Relaxed surfaces of Hf2Rh6H (Fm-3m)

Miller indices refer to the conventional cell with roughly a = 7.9 Å. A slab's termination, or an adsorbate's site, needn't be the most stable one. Unless it was free, the lattice is the bulk crystal's, which may come from another functional.

A (111) slab with CO added as an adsorbate (CH4Hf8ORh24), relaxed in r2SCAN with the first 27 atoms held:
38
Lattice="5.5652 0 0 0 9.6392 0 0 0 24.0879" pbc="T T F"
H 0 0.027 6.527
Rh 1.409 0.817 7.416
Rh 4.156 0.817 7.416
Rh 0 8.024 7.407
Hf 0 3.21 7.505
Rh 2.783 3.207 7.472
Rh 1.386 5.624 7.462
Rh 4.18 5.624 7.462
Hf 2.783 8.033 7.495
Hf 0 0.002 9.578
Hf 2.783 4.82 9.605
Rh 2.783 0.009 9.659
Rh 1.396 2.407 9.665
Rh 4.169 2.407 9.665
Rh 0 4.824 9.662
Rh 1.385 7.227 9.657
Rh 4.18 7.227 9.657
H 0 3.22 10.803
H 2.783 8.026 10.785
Rh 0 1.598 11.929
Rh 1.398 4.018 11.931
Rh 4.168 4.018 11.931
Rh 2.783 6.421 11.926
Rh 1.386 8.838 11.923
Rh 4.179 8.838 11.923
Hf 2.783 1.605 12.01
Hf 0 6.426 11.983
Hf 5.565 3.181 14.101
Hf 2.78 8.062 14.083
Rh 1.376 0.793 14.165
Rh 4.186 0.793 14.165
Rh 2.782 3.239 14.167
Rh 1.401 5.617 14.19
Rh 4.157 5.617 14.191
Rh 5.561 8.046 14.19
H 2.781 1.607 15.041
C 5.564 6.43 15.482
O 5.555 6.417 16.672
